Relaxed crystal structures

Zr2Ni2As3 (C2/m), relaxed in r2SCAN:
{"group": "C2/m", "cell": {"a": 13.812, "b": 3.777, "c": 10.681, "beta": 122.97}, "sites": [["Zr", "4i", 0.0905, 0, 0.4399], ["Zr", "4i", 0.241, 0, 0.8485], ["Ni", "4i", 0.0953, 0, 0.1748], ["Ni", "4i", 0.4507, 0, 0.1857], ["As", "4i", 0.1054, 0, 0.9651], ["As", "4i", 0.3321, 0, 0.6753], ["As", "4i", 0.398, 0, 0.3572]]}

Th2Zr3Si4 (P41212), relaxed in r2SCAN:
{"group": "P4_12_12", "cell": {"a": 7.439, "c": 13.751}, "sites": [["Th", "8b", 0.9977, 0.3437, 0.215], ["Zr", "8b", 0.1542, 0.9961, 0.3753], ["Zr", "4a", 0.1735, 0.1735, 0], ["Si", "8b", 0.291, 0.0473, 0.1864], ["Si", "8b", 0.3652, 0.2971, 0.3153]]}

Zr4GaN2 (P63/mmc), relaxed in r2SCAN:
{"group": "P6_3/mmc", "cell": {"a": 3.268, "c": 24.576}, "sites": [["Zr", "4f", "1/3", "2/3", 0.0558], ["Zr", "4e", 0, 0, 0.1584], ["Ga", "2c", "1/3", "2/3", 0.25], ["N", "4f", "2/3", "1/3", 0.109]]}
